Relaxed structures from a DFT study of RuO4 adsorbed on bare monoclinic WO3(001)

They can include metastable forms and reference structures, such as a clean host or a free molecule. Learned potentials proposed many of the starting structures, and made any amorphous part.

A slab (O100RuW32), relaxed in r2SCAN+rVV10 with the first 64 atoms held:
133
Lattice="10.4162 0 0 -0.0416 10.4161 0 0 0 33" pbc="T T F"
O 4.424 1.112 5
O 9.318 1.441 5.007
O 9.612 6.32 5
O 4.089 6.649 5.007
W 4.149 1.048 6.661
W 9.277 1.123 6.662
O 8.126 4.812 6.746
O 2.88 4.854 6.699
W 4.048 6.331 6.662
W 9.336 6.256 6.661
O 2.897 10.02 6.746
O 8.067 10.062 6.699
O 2.665 2.281 6.782
O 5.561 5.127 6.781
O 7.852 7.489 6.782
O 0.332 10.335 6.781
O 7.856 2.3 7.171
O 0.109 2.528 7.24
O 5.28 2.561 7.194
O 0.368 5.108 7.168
O 2.628 7.508 7.171
O 5.297 7.737 7.24
O 0.051 7.769 7.194
O 5.555 10.316 7.168
W 1.564 3.659 7.407
W 6.673 3.763 7.408
W 6.751 8.867 7.407
W 1.444 8.971 7.408
O 9.296 0.739 8.964
O 3.805 1.02 8.976
O 4.067 5.947 8.964
O 8.992 6.228 8.976
O 1.916 3.687 9.095
O 6.723 4.072 9.104
O 7.103 8.895 9.095
O 1.494 9.28 9.104
W 4.215 0.994 10.665
W 9.344 1.102 10.664
O 0.459 2.131 10.727
O 5.624 2.179 10.667
O 8.207 2.538 10.728
O 0.05 4.708 10.725
W 9.402 6.202 10.665
W 4.115 6.31 10.664
O 5.646 7.339 10.727
O 0.395 7.387 10.667
O 2.978 7.746 10.728
O 5.237 9.916 10.725
O 3.039 2.491 11.233
O 5.211 4.751 11.222
O 2.626 5.152 11.223
O 8.226 7.699 11.233
O -0.018 9.959 11.222
O 7.813 10.36 11.223
W 1.601 3.622 11.293
W 6.707 3.693 11.293
O 7.883 5.107 11.284
W 6.788 8.83 11.293
W 1.478 8.902 11.293
O 2.654 10.315 11.284
O 4.554 1.029 12.857
O 9.432 1.367 12.868
O 9.741 6.237 12.857
O 4.203 6.575 12.868
O 6.738 3.251 12.977
O 1.202 3.587 12.988
O 1.51 8.459 12.976
O 6.388 8.796 12.987
W 9.464 0.915 14.548
W 4.235 6.125 14.549
W 9.34 6.195 14.549
O 8.251 9.924 14.546
W 4.156 0.986 14.557
O 2.729 2.134 14.621
O 3.062 4.718 14.55
O 8.324 4.669 14.603
O 5.741 5.082 14.618
O 7.907 7.335 14.606
O 3.094 9.88 14.615
O 0.515 10.291 14.616
O 7.973 2.084 15.118
O 5.304 2.49 15.133
O 0.485 5.125 15.11
O 2.74 7.292 15.114
O 0.064 7.699 15.12
O 5.678 10.331 15.119
O 0.135 2.438 15.183
W 6.827 3.513 15.175
W 1.537 3.62 15.177
O 5.319 7.647 15.184
W 1.592 8.718 15.178
W 6.727 8.823 15.176
O 9.455 0.523 16.723
O 4.215 5.743 16.73
O 9.025 6.132 16.747
O 3.849 0.917 16.757
O 1.942 3.617 16.868
O 6.904 3.91 16.87
O 7.161 8.791 16.86
O 1.639 9.083 16.877
W 9.51 0.84 18.418
W 4.232 0.958 18.448
W 4.272 6.052 18.426
W 9.384 6.165 18.434
O 5.674 2.115 18.468
O 0.478 2.047 18.627
O 8.33 2.321 18.645
O 0.412 7.291 18.602
O 5.661 7.25 18.646
O 5.357 9.896 18.583
O 0.145 4.707 18.678
O 3.087 7.524 18.662
O 3.09 2.36 19.014
O 5.375 4.681 19.041
W 6.91 3.488 19.129
O 2.805 5.027 19.104
O 8.274 7.538 19.074
O 0.14 9.893 19.059
O 2.817 10.182 19.111
O 7.995 10.23 19.088
W 1.614 3.564 19.16
O 8.059 4.971 19.167
W 1.684 8.706 19.168
W 6.798 8.776 19.158
O 4.72 0.995 20.756
O 6.806 3.101 20.779
O 1.342 3.468 20.827
O 1.645 8.395 20.828
O 6.483 8.746 20.817
O 4.134 3.572 21.663
Ru 4.307 1.966 22.107
O 2.841 1.427 22.711
O 5.469 1.814 23.302

A slab (O100RuW32), relaxed in r2SCAN+rVV10 with the first 64 atoms held:
133
Lattice="10.4162 0 0 -0.0416 10.4161 0 0 0 33" pbc="T T F"
O 4.424 1.112 5
O 9.318 1.441 5.007
O 9.612 6.32 5
O 4.089 6.649 5.007
W 4.149 1.048 6.661
W 9.277 1.123 6.662
O 8.126 4.812 6.746
O 2.88 4.854 6.699
W 4.048 6.331 6.662
W 9.336 6.256 6.661
O 2.897 10.02 6.746
O 8.067 10.062 6.699
O 2.665 2.281 6.782
O 5.561 5.127 6.781
O 7.852 7.489 6.782
O 0.332 10.335 6.781
O 7.856 2.3 7.171
O 0.109 2.528 7.24
O 5.28 2.561 7.194
O 0.368 5.108 7.168
O 2.628 7.508 7.171
O 5.297 7.737 7.24
O 0.051 7.769 7.194
O 5.555 10.316 7.168
W 1.564 3.659 7.407
W 6.673 3.763 7.408
W 6.751 8.867 7.407
W 1.444 8.971 7.408
O 9.296 0.739 8.964
O 3.805 1.02 8.976
O 4.067 5.947 8.964
O 8.992 6.228 8.976
O 1.916 3.687 9.095
O 6.723 4.072 9.104
O 7.103 8.895 9.095
O 1.494 9.28 9.104
W 4.215 0.994 10.665
W 9.344 1.102 10.664
O 0.459 2.131 10.727
O 5.624 2.179 10.667
O 8.207 2.538 10.728
O 0.05 4.708 10.725
W 9.402 6.202 10.665
W 4.115 6.31 10.664
O 5.646 7.339 10.727
O 0.395 7.387 10.667
O 2.978 7.746 10.728
O 5.237 9.916 10.725
O 3.039 2.491 11.233
O 5.211 4.751 11.222
O 2.626 5.152 11.223
O 8.226 7.699 11.233
O -0.018 9.959 11.222
O 7.813 10.36 11.223
W 1.601 3.622 11.293
W 6.707 3.693 11.293
O 7.883 5.107 11.284
W 6.788 8.83 11.293
W 1.478 8.902 11.293
O 2.654 10.315 11.284
O 4.554 1.029 12.857
O 9.432 1.367 12.868
O 9.741 6.237 12.857
O 4.203 6.575 12.868
O 6.732 3.252 12.976
O 1.204 3.589 12.988
O 1.507 8.46 12.977
O 6.39 8.796 12.988
W 9.46 0.924 14.549
W 4.151 0.985 14.55
W 9.335 6.187 14.549
O 8.254 9.925 14.547
O 2.724 2.133 14.614
O 3.062 4.726 14.561
O 8.317 4.665 14.596
O 5.738 5.086 14.632
W 4.233 6.134 14.558
O 7.911 7.339 14.615
O 3.09 9.882 14.607
O 0.51 10.294 14.614
O 7.964 2.082 15.107
O 5.292 2.492 15.13
O 0.485 5.124 15.115
O 2.742 7.304 15.122
O 0.065 7.695 15.127
O 5.676 10.336 15.107
O 0.129 2.443 15.178
W 6.816 3.511 15.18
W 1.539 3.619 15.178
O 5.326 7.654 15.189
W 1.582 8.724 15.172
W 6.731 8.833 15.175
O 9.446 0.549 16.738
O 3.848 0.91 16.744
O 9.012 6.099 16.727
O 4.218 5.763 16.754
O 1.947 3.586 16.867
O 6.896 3.874 16.878
O 7.161 8.839 16.862
O 1.625 9.123 16.867
W 4.203 0.949 18.432
W 9.502 0.863 18.435
W 9.391 6.146 18.41
W 4.282 6.1 18.453
O 0.421 7.281 18.538
O 5.707 7.281 18.528
O 3.075 7.566 18.536
O 5.652 2.077 18.593
O 0.483 2.039 18.658
O 8.315 2.309 18.68
O 0.149 4.693 18.665
O 5.346 9.913 18.688
O 5.388 4.688 19.022
O 8.301 7.538 19.033
O 3.101 2.331 19.059
O 2.798 5.02 19.055
W 1.663 8.704 19.118
W 6.819 8.764 19.142
O 0.14 9.888 19.069
O 2.826 10.18 19.147
O 8.006 10.218 19.123
W 6.888 3.507 19.175
W 1.63 3.572 19.172
O 8.066 4.97 19.156
O 6.827 3.187 20.831
O 1.361 3.522 20.838
O 4.301 6.582 20.765
O 1.665 8.29 20.764
O 6.512 8.614 20.804
O 4.048 9.069 22.064
Ru 4.201 7.412 22.261
O 2.879 6.838 23.111
O 5.567 7.081 23.171

A slab (O100RuW32), relaxed in r2SCAN+rVV10 with the first 64 atoms held:
133
Lattice="10.4162 0 0 -0.0416 10.4161 0 0 0 33" pbc="T T F"
O 4.424 1.112 5
O 9.318 1.441 5.007
O 9.612 6.32 5
O 4.089 6.649 5.007
W 4.149 1.048 6.661
W 9.277 1.123 6.662
O 8.126 4.812 6.746
O 2.88 4.854 6.699
W 4.048 6.331 6.662
W 9.336 6.256 6.661
O 2.897 10.02 6.746
O 8.067 10.062 6.699
O 2.665 2.281 6.782
O 5.561 5.127 6.781
O 7.852 7.489 6.782
O 0.332 10.335 6.781
O 7.856 2.3 7.171
O 0.109 2.528 7.24
O 5.28 2.561 7.194
O 0.368 5.108 7.168
O 2.628 7.508 7.171
O 5.297 7.737 7.24
O 0.051 7.769 7.194
O 5.555 10.316 7.168
W 1.564 3.659 7.407
W 6.673 3.763 7.408
W 6.751 8.867 7.407
W 1.444 8.971 7.408
O 9.296 0.739 8.964
O 3.805 1.02 8.976
O 4.067 5.947 8.964
O 8.992 6.228 8.976
O 1.916 3.687 9.095
O 6.723 4.072 9.104
O 7.103 8.895 9.095
O 1.494 9.28 9.104
W 4.215 0.994 10.665
W 9.344 1.102 10.664
O 0.459 2.131 10.727
O 5.624 2.179 10.667
O 8.207 2.538 10.728
O 0.05 4.708 10.725
W 9.402 6.202 10.665
W 4.115 6.31 10.664
O 5.646 7.339 10.727
O 0.395 7.387 10.667
O 2.978 7.746 10.728
O 5.237 9.916 10.725
O 3.039 2.491 11.233
O 5.211 4.751 11.222
O 2.626 5.152 11.223
O 8.226 7.699 11.233
O -0.018 9.959 11.222
O 7.813 10.36 11.223
W 1.601 3.622 11.293
W 6.707 3.693 11.293
O 7.883 5.107 11.284
W 6.788 8.83 11.293
W 1.478 8.902 11.293
O 2.654 10.315 11.284
O 4.554 1.029 12.857
O 9.432 1.367 12.868
O 9.741 6.237 12.857
O 4.203 6.575 12.868
O 6.737 3.253 12.976
O 1.201 3.586 12.988
O 1.508 8.461 12.977
O 6.388 8.792 12.987
W 9.457 0.914 14.548
W 4.156 0.983 14.55
O 3.065 4.714 14.544
W 4.231 6.124 14.549
O 8.248 9.923 14.539
O 2.722 2.122 14.605
O 8.323 4.672 14.619
O 5.742 5.083 14.622
W 9.345 6.191 14.558
O 7.918 7.339 14.621
O 3.096 9.875 14.602
O 0.51 10.289 14.623
O 7.967 2.086 15.108
O 5.293 2.489 15.121
O 0.493 5.118 15.121
O 2.742 7.292 15.112
O 0.075 7.696 15.134
O 5.677 10.332 15.108
O 0.133 2.436 15.188
W 6.817 3.512 15.178
W 1.541 3.608 15.171
O 5.322 7.646 15.185
W 1.596 8.722 15.175
W 6.726 8.823 15.178
O 9.416 0.528 16.717
O 3.848 0.91 16.747
O 4.214 5.747 16.732
O 9.038 6.131 16.762
O 1.99 3.574 16.854
O 6.865 3.873 16.879
O 7.137 8.821 16.867
O 1.678 9.112 16.872
W 4.21 0.935 18.435
W 9.486 0.851 18.411
W 4.274 6.062 18.427
O 0.183 4.671 18.53
W 9.431 6.152 18.45
O 0.454 7.314 18.475
O 0.476 2.03 18.601
O 5.636 2.084 18.605
O 5.669 7.254 18.63
O 8.308 2.31 18.655
O 3.095 7.523 18.679
O 5.34 9.908 18.682
O 8.29 7.552 19.024
O 0.137 9.892 19.028
O 3.085 2.313 19.077
W 1.62 3.549 19.123
O 5.369 4.692 19.069
O 2.807 5.007 19.088
O 8.058 4.96 19.109
W 1.659 8.707 19.136
O 7.996 10.227 19.112
W 6.899 3.505 19.171
W 6.824 8.755 19.174
O 2.828 10.172 19.165
O 6.871 3.187 20.829
O 1.246 3.532 20.778
O 9.96 6.122 20.75
O 1.54 8.345 20.79
O 6.541 8.668 20.836
O 1.993 5.908 22.13
Ru 0.331 6.065 22.271
O 10.149 4.764 23.139
O -0.028 7.453 23.136
